Relaxed structures: amorphous SiO2/HfO2 with an oxide layer of 50% In and 50% W

Each slab has the added oxide between SiO2 below and HfO2 above. Learned potentials melted, quenched and relaxed it. DFT then relaxed only its middle, for up to 12 steps.

A slab (Hf24In4O114Si24W4), relaxed in r2SCAN:
170
Lattice="10.5 0 0 0 10.5 0 0 0 30" pbc="T T F"
O 9.739 0.756 5.253
O 1.187 9.284 5.383
O 9.006 8.667 5.581
O 8.738 3.546 5.68
O 8.251 6.157 5.665
Si 10.173 9.781 5.839
O 2.245 6.961 6.04
O 3.973 8.956 5.982
O 6.047 0.08 6.098
Si 9.345 2.083 6.164
O 5.645 2.652 6.19
O 3.972 4.904 6.189
O 6.487 8.022 6.251
Si 2.411 8.58 6.255
Si 8.047 7.609 6.378
Si 8.325 4.835 6.602
O 3.032 2.526 6.707
Si 5.438 9.182 6.657
O 0.265 2.458 6.83
Si 4.377 3.445 6.821
Si 6.451 1.424 6.902
O 8.058 1.578 7.024
Si 2.793 5.747 6.968
O 1.712 4.614 7.44
O 6.914 4.845 7.448
Si 1.647 2.975 7.462
O 10.213 9.863 7.46
O 9.506 5.06 7.714
O 2.159 9.079 7.79
O 8.411 7.379 7.987
O 3.34 6.514 8.281
O 5.422 9.258 8.301
O 5.941 1.275 8.435
O 4.755 3.789 8.382
O 0.404 7.352 8.384
Si 0.667 8.96 8.404
Si 9.608 6.411 8.613
Si 6.05 4.673 8.829
O 1.731 2.239 8.891
Si 5.621 10.491 9.333
O 5.611 6.068 9.499
Si 4.077 6.604 9.713
O 6.881 3.691 9.769
O 0.607 9.393 9.95
O 4.273 0.158 10.204
O 9.404 5.962 10.165
O 3.998 8.088 10.261
Si 1.444 2.699 10.438
O 0.141 3.685 10.402
O 6.842 10.301 10.413
O 3.403 5.7 10.868
O 2.806 3.257 11.153
Si 9.681 4.729 11.224
Si 3.933 9.4 11.189
O 8.942 1.021 11.345
O 1.036 1.431 11.339
Si 6.77 3.593 11.361
Si 1.013 9.001 11.48
Si 7.41 0.633 11.666
O 8.201 4.215 11.774
Si 3.708 4.436 11.811
O 0.916 7.455 11.819
O 2.485 9.569 11.827
O 6.662 2.071 11.908
O 5.343 4.201 11.872
Si 10.312 0.89 12.22
O 5.065 9.322 12.297
O 0.021 9.805 12.484
O 10.438 4.957 12.61
O 7.351 0.084 13.235
O 3.266 4.732 13.356
O 10.167 1.64 13.631
In 0.55 6.555 13.558
In 5.602 9.569 14.132
O 7.107 6.431 14.168
In 8.312 1.762 14.287
O 8.305 3.903 14.467
O 4.597 7.602 14.506
O 3.374 0.047 14.874
O 1.799 7.368 15.015
In 3.766 3.937 15.117
W 7.755 5.34 15.305
O 9.739 6.226 15.261
O 2.124 2.646 15.641
W 3.424 7.272 15.75
O 4.549 2.177 15.88
O 6.074 9.802 16.029
O 7.511 1.779 16.076
W 2.819 1.084 16.151
O 6.231 4.551 16.159
O 0.969 0.355 16.405
O 3.601 5.569 16.38
Si 9.7 6.781 16.828
O 9.665 8.451 16.751
O 3.591 8.571 16.939
O 8.207 6.104 17.054
Hf 6.097 2.253 17.225
O 5.761 7.109 17.355
W 10.413 9.996 17.601
Hf 5.635 8.997 17.71
O 3.408 0.705 17.855
O 0.223 6.215 17.927
O 8.805 0.167 18.055
Hf 5.914 5.326 18.174
O 4.666 3.533 18.375
O 7.207 3.485 18.445
O 0.947 8.777 18.424
O 6.001 0.688 18.514
O 0.517 0.532 19.21
O 0.574 3.681 19.167
O 7.207 8.855 19.197
O 4.286 5.842 19.425
O 4.318 8.968 19.375
O 7.367 5.809 19.558
Hf 7.676 0.319 19.864
Hf 3.987 0.408 19.899
Hf 0.538 5.698 19.867
Hf 3.919 3.886 20.204
O 8.825 2.025 20.297
O 2.818 2.089 20.272
Hf 0.573 2.241 20.32
Hf 7.758 3.845 20.307
O 9.766 7.302 20.334
O 1.876 7.263 20.406
Hf 0.623 8.92 20.41
Hf 3.97 7.451 20.593
Hf 7.676 7.515 20.571
O 5.824 0.218 20.905
O 5.816 4.139 20.89
O 2.238 4.782 20.89
O 9.439 4.772 20.91
O 9.208 9.826 20.867
O 2.399 9.957 20.889
O 5.825 7.241 21.184
O 0.554 3.402 22.503
O 4.079 3.403 22.505
O 7.567 3.4 22.509
O 0.569 8.653 22.501
O 4.088 8.654 22.498
O 7.578 8.652 22.503
O 0.569 0.68 22.694
O 4.074 0.682 22.692
O 7.572 0.682 22.701
O 0.571 5.928 22.701
O 4.076 5.929 22.702
O 7.572 5.931 22.707
Hf 2.321 4.822 22.986
Hf 5.824 4.816 22.994
Hf 9.318 4.816 22.992
Hf 2.323 10.071 22.978
Hf 5.825 10.067 22.982
Hf 9.32 10.066 22.985
Hf 0.566 2.154 24.086
Hf 4.071 2.152 24.087
Hf 7.569 2.153 24.094
Hf 0.575 7.405 24.087
Hf 4.079 7.407 24.086
Hf 7.577 7.407 24.093
O 2.329 8.705 24.45
O 2.319 1.012 24.504
O 5.816 1.007 24.509
O 9.321 1.007 24.512
O 5.818 3.45 24.471
O 2.313 3.452 24.453
O 9.312 3.45 24.47
O 2.325 6.266 24.51
O 5.824 6.262 24.518
O 9.328 6.26 24.516
O 5.829 8.704 24.462
O 9.325 8.703 24.464

A slab (Hf24In4O114Si24W4), relaxed in r2SCAN:
170
Lattice="10.5 0 0 0 10.5 0 0 0 30" pbc="T T F"
O 8.508 2.124 5.424
O 8 7.351 5.434
O 0.157 7.94 5.391
O 2.84 7.321 5.474
O 0.565 1.267 5.578
O 5.411 6.386 5.639
O 2.162 9.77 5.588
O 5.884 2.443 5.663
O 3.276 1.653 5.794
O 7.429 4.682 5.792
O 9.048 9.944 5.789
Si 1.643 8.293 5.971
Si 9.2 8.319 6.04
Si 9.534 1 6.056
Si 7.337 3.072 6.097
Si 6.974 6.236 6.11
Si 1.981 0.748 6.203
Si 3.934 6.487 6.333
Si 4.66 1.943 6.613
O 3.195 5.057 6.558
O 4.979 0.571 7.429
O 9.196 7.953 7.643
O 1.437 8.235 7.568
O 9.583 1.3 7.66
O 7.467 2.858 7.705
O 4.41 3.12 7.702
O 7.012 6.582 7.711
O 1.915 0.639 7.849
Si 3.121 4.091 7.846
O 4.149 7.168 7.775
O 1.792 3.168 7.978
O 7.395 0.229 8.275
Si 8.22 1.629 8.463
Si 5.835 0.018 8.682
Si 8.152 7.243 8.672
Si 1.863 1.843 8.94
O 5.673 8.93 8.887
O 3.43 4.934 9.129
Si 4.388 7.999 9.137
Si 1.645 8.291 9.156
O 9.309 6.243 9.38
O 3.109 8.996 9.387
O 1.761 6.828 9.84
O 8.618 2.239 9.894
O 5.419 0.811 10.004
O 0.806 1.087 10.008
O 0.487 9.035 10.004
O 2.629 2.589 10.227
O 7.444 7.381 10.172
Si 3.038 5.933 10.292
O 4.335 6.931 10.373
O 0.22 3.839 10.636
Si 8.492 6.22 10.801
Si 9.184 3.367 10.934
O 8.172 4.634 11.01
Si 0.519 10.326 10.978
Si 1.726 3.568 11.264
O 2.549 4.969 11.485
Si 5.62 0.549 11.597
O 9.59 0.034 11.704
O 7.134 0.942 11.932
O 5.5 9.446 11.866
O 8.974 6.76 12.23
O 1.619 10.037 12.217
O 4.582 1.408 12.417
O 9.143 2.586 12.36
Si 8.608 1.078 12.471
O 1.538 2.842 12.669
In 2.693 1.274 12.936
O 3.889 7.734 13.055
Si 5.22 8.593 13.204
O 0.79 6.497 13.36
In 1.973 8.085 13.438
Si 9.735 6.754 13.655
O 6.473 7.84 13.852
O 8.613 0.634 14.057
O 9.789 8.413 14.085
O 6.477 2.633 14.442
O 4.921 9.788 14.388
O 8.988 5.992 14.853
O 2.876 1.122 15.027
W 9.115 9.742 15.13
O 6.015 5.297 15.325
O 2.399 8.873 15.383
O 3.195 5.427 15.616
W 3.644 10.137 15.63
W 6.31 3.588 15.847
Hf 6.493 7.176 15.768
O 7.816 9.071 16.131
O 10.392 10.292 16.101
O 0.731 6.546 16.272
O 4.877 2.953 16.721
O 7.928 3.577 16.703
O 4.955 7.755 16.757
W 2.121 5.536 16.926
Hf 9.483 5.541 16.882
O 0.833 4.156 16.989
O 7.785 6.668 17.218
O 4.312 10.342 17.223
O 2.489 6.933 18.26
O 3.007 4.519 18.393
O 10.008 6.797 18.481
O 6.261 1.679 18.605
O 9.579 1.768 18.573
O 2.731 1.881 18.609
O 9.379 4.399 18.616
Hf 4.365 8.431 18.623
O 6.199 4.279 18.699
O 6.229 9.214 18.733
O 2.549 9.438 18.72
O 9.792 9.418 18.669
In 0.873 2.85 18.76
Hf 4.521 2.866 18.839
In 8.069 8.236 18.755
Hf 7.906 2.887 18.974
Hf 0.925 8.255 19.073
O 4.602 6.739 19.802
Hf 6.232 0.254 20.148
Hf 2.749 5.591 20.144
O 7.877 6.656 20.12
Hf 2.697 0.436 20.168
Hf 9.668 0.367 20.163
Hf 6.219 5.516 20.216
Hf 9.722 5.6 20.189
O 0.923 1.422 20.403
O 4.492 1.47 20.364
O 1.012 4.275 20.417
O 7.929 1.474 20.465
O 1.052 6.783 20.472
O 4.413 9.453 20.542
O 4.377 4.223 20.6
O 7.982 9.471 20.634
O 7.959 4.17 20.663
O 0.918 9.446 20.68
O 2.704 0.087 22.278
O 6.202 0.094 22.274
O 9.699 0.09 22.275
O 2.704 5.338 22.279
O 6.201 5.345 22.276
O 9.702 5.339 22.274
O 2.701 2.81 22.47
O 6.201 2.817 22.468
O 9.702 2.813 22.47
O 2.701 8.059 22.472
O 6.201 8.067 22.475
O 9.702 8.062 22.465
Hf 0.953 3.926 22.76
Hf 4.451 3.93 22.76
Hf 7.952 3.931 22.757
Hf 0.952 9.176 22.757
Hf 4.45 9.179 22.762
Hf 7.952 9.181 22.758
Hf 2.701 1.34 23.862
Hf 6.201 1.344 23.858
Hf 9.7 1.341 23.86
Hf 2.701 6.59 23.863
Hf 6.201 6.593 23.863
Hf 9.701 6.593 23.857
O 0.95 0.046 24.229
O 4.453 0.048 24.235
O 7.952 0.049 24.233
O 0.951 5.296 24.231
O 4.452 5.298 24.235
O 7.952 5.299 24.231
O 0.951 2.488 24.289
O 4.451 2.49 24.286
O 7.95 2.491 24.284
O 0.949 7.739 24.286
O 4.449 7.739 24.29
O 7.954 7.741 24.285

A slab (Hf24In4O114Si24W4), relaxed in r2SCAN:
170
Lattice="10.5 0 0 0 10.5 0 0 0 30" pbc="T T F"
O 2.934 7.616 5.088
O 2.021 5.082 5.241
O 2.283 10.496 5.456
O 10.009 3.853 5.607
O 4.697 5.555 5.646
Si 3.159 6.142 5.771
O 1.854 2.555 5.861
O 7.084 4.106 5.862
Si 1.091 3.98 6.04
Si 2.674 8.983 5.97
O 6.705 0.15 6.22
Si 2.622 1.268 6.44
O 4.266 1.364 6.427
O 9.384 10.019 6.416
Si 8.585 3.684 6.453
Si 6.032 5.204 6.536
O 4.204 9.258 6.547
Si 5.177 0.056 6.826
O 8.49 2.088 6.797
O 6.965 6.523 6.789
O 1.292 8.655 6.801
Si 8.154 0.487 6.947
O 9.471 7.399 7.019
Si 10.236 8.835 7.212
O 2.877 6.383 7.359
O 1.141 4.42 7.606
O 8.774 4.814 7.633
Si 8.352 6.4 7.652
O 2.164 1.002 7.999
O 5.543 4.683 8.009
Si 2.068 5.465 8.422
O 5.476 10.496 8.389
O 8.065 0.122 8.525
O 10.206 9.215 8.793
O 4.107 2.513 8.96
Si 4.599 4.043 9.153
O 8.197 6.819 9.223
O 3.191 4.789 9.342
O 1.194 6.412 9.35
Si 2.866 1.534 9.366
Si 9.089 10.062 9.615
Si 5.116 10.329 9.948
O 3.577 0.33 10.186
O 9.804 0.835 10.255
O 1.704 2.121 10.304
O 5.102 8.787 10.456
O 5.348 4.217 10.573
O 8.269 9.077 10.598
Si 8.5 7.449 10.708
O 6.088 0.689 10.912
In 1.379 7.274 11.116
Si 0.438 1.538 11.158
O 4.258 6.499 11.412
O 9.92 7.276 11.409
O 7.43 6.767 11.742
Si 4.407 8.069 11.728
O 10.238 2.857 11.77
Si 4.746 5.015 11.846
O 2.852 8.591 11.925
O 0.883 0.403 12.198
O 7.745 2.107 12.336
Si 6.415 1.235 12.402
O 3.457 4.277 12.515
Si 9.001 3.019 12.796
O 8.536 4.559 12.773
O 5.124 2.053 12.959
O 5.91 5.055 12.959
Si 7.418 5.709 12.976
O 1.48 6.277 13.038
O 5.256 8.334 13.084
In 2.364 10.304 13.351
O 6.62 0.024 13.478
Hf 3.731 2.977 13.904
Si 5.492 9.559 14.12
O 9.561 2.544 14.228
O 2.105 1.939 14.288
O 7.574 6.351 14.43
O 1.272 8.801 14.43
O 4.096 10.309 14.387
W 1.362 7.049 14.6
O 3.476 7.074 14.733
O 10.269 6.546 15.179
O 6.891 3.197 15.383
O 4.336 4.17 15.444
Hf 0.364 2.051 15.598
O 6.088 9.052 15.594
O 1.988 6.136 16.243
In 8.483 6.086 16.171
O 0.807 3.739 16.401
O 5.718 6.018 16.381
W 3.945 6.474 16.373
W 5.918 4.002 16.512
O 1.39 0.635 16.657
O 9.302 1.739 16.921
O 8.241 7.995 16.89
O 3.807 7.931 17.346
W 6.799 9.248 17.318
O 5.226 2.763 17.59
O 0.693 8.731 17.642
O 7.403 4.643 17.677
O 5.745 0.158 17.815
Hf 1.228 5.011 17.759
O 3.571 5.166 17.756
Si 1.286 10.195 17.927
O 9.893 5.861 18.109
O 8.226 9.979 18.345
O 6.127 8.129 18.461
In 9.495 8.099 18.586
Hf 8.975 1.418 18.735
O 2.647 10.094 18.845
O 0.249 0.4 19.09
O 1.938 3.735 19.181
Hf 5.283 1.57 19.266
O 9.765 3.269 19.334
O 2.009 6.593 19.257
Hf 3.602 8.427 19.424
O 7.13 1.814 19.54
Hf 8.482 4.867 19.522
Hf 3.694 5.056 19.802
O 8.065 6.841 19.763
O 4.736 6.73 19.893
O 4.995 3.585 20.067
O 5.046 9.419 20.378
O 10.479 8.481 20.511
Hf 6.453 7.626 20.743
Hf 0.802 3.299 20.778
Hf 0.967 6.787 20.948
O 10.127 5.16 21.052
Hf 0.463 10.441 21.121
O 1.834 1.532 21.211
O 2.262 4.952 21.23
O 2.675 8.16 21.225
O 4.698 1.388 21.253
O 9.645 1.453 21.273
O 7.553 4.373 21.255
O 7.454 9.198 21.319
Hf 5.751 3.526 22.017
Hf 5.82 10.348 22.136
O 4.78 5.391 22.154
O 7.311 6.752 22.47
O 6.764 1.867 22.604
O 5.29 8.233 22.727
O 1.763 10.042 22.725
O 9.774 10.017 22.849
O 1.398 3.398 22.851
O 1.617 6.657 22.865
Hf 2.974 1.405 22.987
Hf 8.58 1.263 23.14
O 4.023 3.224 23.14
Hf 8.613 5.085 23.105
O 9.66 6.876 23.103
Hf 2.917 5.018 23.165
Hf 3.205 8.442 23.174
O 9.269 3.181 23.344
O 4.201 10.366 23.412
Hf 8.276 8.385 23.51
O 7.273 10.179 23.508
O 6.704 4.598 23.885
Hf 5.831 6.462 23.964
O 3.835 6.609 24.225
Hf 0.581 10.115 24.438
Hf 0.405 3.23 24.545
Hf 0.52 6.768 24.564
O 1.793 1.447 24.65
O 9.789 1.265 24.832
O 1.874 8.493 24.804
O 1.786 4.873 24.873
O 9.81 5.056 24.885
O 7.106 7.589 24.915
O 9.847 8.526 24.989

A slab (Hf24In4O114Si24W4), relaxed in r2SCAN:
170
Lattice="10.5 0 0 0 10.5 0 0 0 30" pbc="T T F"
O 0.076 7.246 5.224
O 2.615 6.814 5.4
O 3.907 4.44 5.805
O 7.717 6.801 5.754
O 5.443 2.107 5.891
O 6.523 4.466 5.942
O 1.752 9.341 5.866
O 5.176 6.732 6.043
Si 1.427 7.761 5.976
O 3.986 0.092 6.051
Si 3.738 6.014 6.233
Si 9.23 7.217 6.154
O 6.92 10.473 6.237
O 9.103 8.836 6.339
Si 5.208 3.607 6.368
Si 6.545 5.991 6.51
Si 5.449 0.635 6.571
Si 2.524 10.424 6.798
O 1.488 1.186 7.024
Si 8.323 10.082 7.007
O 9.348 0.839 7.209
O 10.342 3.313 7.238
O 9.539 5.99 7.198
O 1.266 7.563 7.593
Si 0.108 1.765 7.718
O 3.376 6.123 7.818
O 5.057 3.62 7.984
Si 10.142 4.735 8.018
O 5.37 0.556 8.19
O 6.45 5.825 8.16
O 2.964 9.984 8.317
O 7.96 9.428 8.434
O 1.083 5.178 8.629
Si 2.001 6.512 8.589
Si 5.653 4.68 9.048
Si 4.172 0.146 9.196
O 0.4 1.72 9.348
O 9.279 4.537 9.389
O 4.672 9.196 9.753
O 4.501 5.28 10.025
Si 7.994 9.794 10.006
O 6.656 3.927 10.055
O 2.219 6.995 10.084
O 7.805 0.888 10.274
O 3.91 1.147 10.433
O 9.33 6.978 10.488
O 9.496 9.462 10.614
Si 9.466 5.385 10.758
O 6.873 9.034 10.931
Si 0.767 1.685 10.967
Si 5.253 8.822 11.188
O 1.679 0.344 11.392
O 0.464 5.28 11.405
Si 1.628 6.413 11.485
Si 9.855 8.146 11.497
O 1.636 2.904 11.573
Si 6.94 4.101 11.64
Si 4.517 5.777 11.566
O 5.021 7.294 11.616
O 9.822 1.748 11.748
Si 3.261 0.526 11.842
Si 8.243 1.426 11.752
O 8.297 4.977 11.79
O 0.856 7.754 12.031
O 7.284 2.641 12.227
O 2.967 5.722 12.182
O 4.277 9.749 12.171
O 5.615 4.806 12.317
O 7.922 0.263 12.82
O 8.972 8.24 12.841
O 3.34 1.401 13.213
In 2.004 3.314 13.546
O 6.468 8.595 13.492
Si 7.975 9.315 13.487
O 0.804 4.913 14.354
O 8.468 4.564 14.627
O 4.421 6.876 14.616
O 0.444 10.11 14.559
O 1.073 2.139 15.033
O 3.65 3.268 15.013
W 5.476 8.163 14.997
O 8.294 9.548 15.015
In 3.916 1.085 15.222
W 9.847 5.232 15.384
O 4.535 9.62 15.407
O 9.491 6.971 15.845
W 0.525 0.66 15.884
O 9.321 1.453 16.246
O 5.583 2.134 16.221
O 6.609 7.612 16.266
O 2.337 0.401 16.59
W 4.528 3.856 16.607
O 5.92 4.905 16.69
Hf 8.467 8.553 16.663
O 9.956 4.383 16.95
Hf 7.513 1.631 17.018
O 3.095 4.877 16.997
O 6.936 10.241 17.098
O 10.176 9.665 17.192
O 7.611 3.16 18.387
O 4.541 3.368 18.423
O 4.678 8.81 18.564
In 2.991 10.156 18.632
O 8.166 8.66 18.7
O 4.775 0.841 18.8
O 8.171 5.851 18.77
O 1.086 6.041 18.801
O 1.065 0.644 18.926
O 8.203 0.808 18.888
O 1.186 3.49 18.855
Hf 9.999 4.73 18.99
Hf 2.82 4.801 19.104
Hf 6.39 4.802 19.078
O 4.649 5.845 19.069
Hf 6.288 9.89 19.074
Hf 9.835 10.088 19.202
O 2.441 8.58 19.903
O 9.698 3.272 20.344
Hf 8.109 7.264 20.33
In 4.47 7.541 20.29
Hf 1.186 2.096 20.352
Hf 4.59 2.074 20.374
Hf 8.001 2.178 20.388
Hf 1.103 7.26 20.425
O 9.987 8.503 20.385
O 2.986 3.323 20.523
O 6.264 3.318 20.515
O 6.429 8.449 20.514
O 6.394 0.728 20.794
O 2.899 0.815 20.8
O 6.634 5.88 20.805
O 2.756 6.011 20.826
O 9.865 5.951 20.784
O 9.858 0.809 20.857
O 1.134 1.908 22.486
O 4.624 1.908 22.485
O 8.13 1.903 22.483
O 8.13 7.15 22.465
O 1.137 7.155 22.467
O 4.62 7.156 22.468
O 1.132 4.626 22.678
O 4.632 4.627 22.679
O 8.132 4.621 22.669
O 1.135 9.88 22.669
O 4.63 9.88 22.669
O 8.132 9.876 22.662
Hf 2.882 0.499 22.966
Hf 6.382 0.494 22.961
Hf 9.883 0.493 22.962
Hf 2.882 5.743 22.957
Hf 6.383 5.738 22.952
Hf 9.882 5.737 22.952
Hf 8.132 8.402 24.048
Hf 1.132 3.156 24.073
Hf 4.632 3.157 24.072
Hf 8.132 3.154 24.069
Hf 1.134 8.403 24.053
Hf 4.63 8.405 24.054
O 2.881 1.861 24.448
O 6.382 1.858 24.439
O 9.882 1.856 24.441
O 2.88 7.111 24.432
O 6.38 7.109 24.419
O 9.883 7.106 24.42
O 2.882 4.306 24.491
O 6.385 4.303 24.491
O 9.878 4.301 24.49
O 6.384 9.549 24.48
O 9.881 9.547 24.478
O 2.882 9.553 24.485

A slab (Hf24In4O114Si24W4), relaxed in r2SCAN:
170
Lattice="10.5 0 0 0 10.5 0 0 0 30" pbc="T T F"
O 3.533 9.895 5.347
O 1.272 0.677 5.436
O 3.287 2.171 5.403
O 3.229 7.18 5.696
O 9.991 2.781 5.79
O 2.45 4.68 5.914
Si 2.821 0.724 5.95
O 9.232 0.253 6.139
O 5.011 3.895 6.091
Si 0.002 1.269 6.197
O 7.404 2.807 6.246
Si 3.462 3.5 6.31
Si 3.416 8.642 6.378
Si 2.376 6.126 6.608
Si 8.826 3.444 6.718
O 8.62 5.064 6.817
O 0.836 6.633 6.77
Si 6.089 3.212 7.094
O 1.993 8.897 7.173
O 4.726 8.61 7.311
O 7.237 9.408 7.265
Si 8.752 9.887 7.439
O 6.768 6.92 7.51
O 3.221 0.674 7.556
O 9.786 8.64 7.611
Si 0.744 7.982 7.7
O 0.48 1.343 7.756
O 5.498 1.942 7.916
O 3.233 3.182 7.909
Si 7.53 5.58 7.932
Si 6.188 8.374 7.928
O 6.457 4.384 8.145
O 3.021 6.167 8.123
O 9.069 2.975 8.26
Si 3.953 1.817 8.458
O 8.807 0.345 8.758
Si 9.789 1.639 8.817
O 1.113 7.527 9.232
O 8.283 5.82 9.319
Si 2.531 6.805 9.588
O 6.138 8.582 9.55
O 3.672 7.914 9.869
O 3.774 1.568 10.016
O 0.015 1.948 10.212
Si 4.938 8.493 10.617
Si 8.079 5.23 10.786
O 7.138 3.9 10.852
O 2.45 5.937 10.986
O 6.118 1.478 11.137
Si 4.583 1.035 11.303
O 9.505 4.788 11.34
O 9.394 8.679 11.3
O 4.531 9.908 11.32
O 7.488 6.413 11.685
Si 10.21 1.948 11.788
Si 7.129 2.565 11.762
O 8.597 1.935 11.909
O 5.272 7.678 12.004
O 0.258 0.552 12.411
O 2.287 8.075 12.464
O 3.846 1.518 12.641
O 0.369 3.149 12.641
Si 2.127 6.474 12.554
W 9.687 9.548 12.743
Si 10.192 4.627 12.783
Si 6.357 6.678 12.784
O 0.685 5.847 12.936
O 5.532 5.301 12.995
O 6.611 2.893 13.25
O 8.128 10.052 13.449
In 3.868 8.844 13.466
O 2.987 6.028 13.898
O 10.405 8.472 13.933
Si 5.718 4.041 13.964
O 9.066 4.609 13.982
O 6.875 7.293 14.129
O 4.325 3.4 14.394
W 3.441 1.708 14.517
O 5.336 9.854 14.52
O 2.881 10.424 14.566
O 1.85 2.368 14.843
In 7.183 9.076 15.066
O 6.648 4.488 15.222
O 3.789 7.921 15.428
Si 2.786 6.597 15.465
O 0.156 0.363 15.619
W 8.407 4.165 15.719
O 1.255 6.969 15.784
O 10.242 3.426 15.921
O 4.342 1.37 16.046
In 0.372 8.749 16.008
Hf 4.229 9.821 16.369
W 0.536 1.872 16.47
O 8.777 8.869 16.459
O 7.938 2.642 16.599
O 3.223 5.581 16.647
O 8.537 5.47 16.845
O 6.152 9.418 17.028
O 2.3 9.322 17.148
O 2.106 1.86 17.292
O 10.131 1.616 18.016
Hf 7.719 8.867 18.245
O 4.022 0.107 18.641
Hf 3.097 5.572 18.628
O 6.762 7.067 18.564
Hf 8.084 2.292 18.668
O 4.214 3.828 18.699
O 6.897 3.99 18.72
O 4.155 7.408 18.66
O 9.26 7.428 18.743
O 9.361 3.921 18.804
O 8.428 0.187 18.899
Hf 2.752 8.863 19.037
In 2.825 2.267 19.141
Hf 8.108 5.618 19.081
O 1.687 4.265 19.296
O 1.712 7.026 19.352
O 0.982 9.444 19.772
O 6.447 1.854 19.869
O 6.438 9.161 19.996
Hf 10.107 0.367 20.176
Hf 5.508 3.835 20.203
Hf 5.494 7.282 20.199
Hf 5.269 0.264 20.251
O 1.107 1.836 20.262
Hf 0.117 3.677 20.296
Hf 10.493 7.555 20.258
O 4.125 5.603 20.603
O 6.71 5.606 20.614
O 9.108 2.155 20.677
O 9.571 5.645 20.685
O 4.093 2.083 20.77
O 3.941 9.065 20.76
O 9.247 9.098 20.836
O 10.447 0.342 22.385
O 5.195 0.351 22.371
O 5.196 3.849 22.372
O 10.449 3.843 22.388
O 10.448 7.346 22.388
O 5.197 7.35 22.368
O 2.668 0.346 22.566
O 7.92 0.355 22.578
O 2.671 3.849 22.57
O 7.922 3.852 22.576
O 2.668 7.348 22.565
O 7.924 7.353 22.577
Hf 3.787 9.098 22.85
Hf 3.788 2.098 22.852
Hf 9.039 2.102 22.872
Hf 3.787 5.601 22.852
Hf 9.039 5.601 22.872
Hf 9.038 9.104 22.871
Hf 1.206 0.344 23.965
Hf 6.447 0.354 23.96
Hf 1.208 3.845 23.967
Hf 6.449 3.853 23.959
Hf 1.207 7.346 23.967
Hf 6.449 7.353 23.956
O 5.157 2.105 24.328
O 10.416 2.095 24.341
O 5.156 5.606 24.326
O 10.411 5.594 24.345
O 5.156 9.103 24.324
O 10.412 9.102 24.344
O 2.358 2.095 24.384
O 7.599 2.105 24.394
O 2.354 5.6 24.384
O 7.596 5.603 24.389
O 2.355 9.093 24.384
O 7.596 9.105 24.39
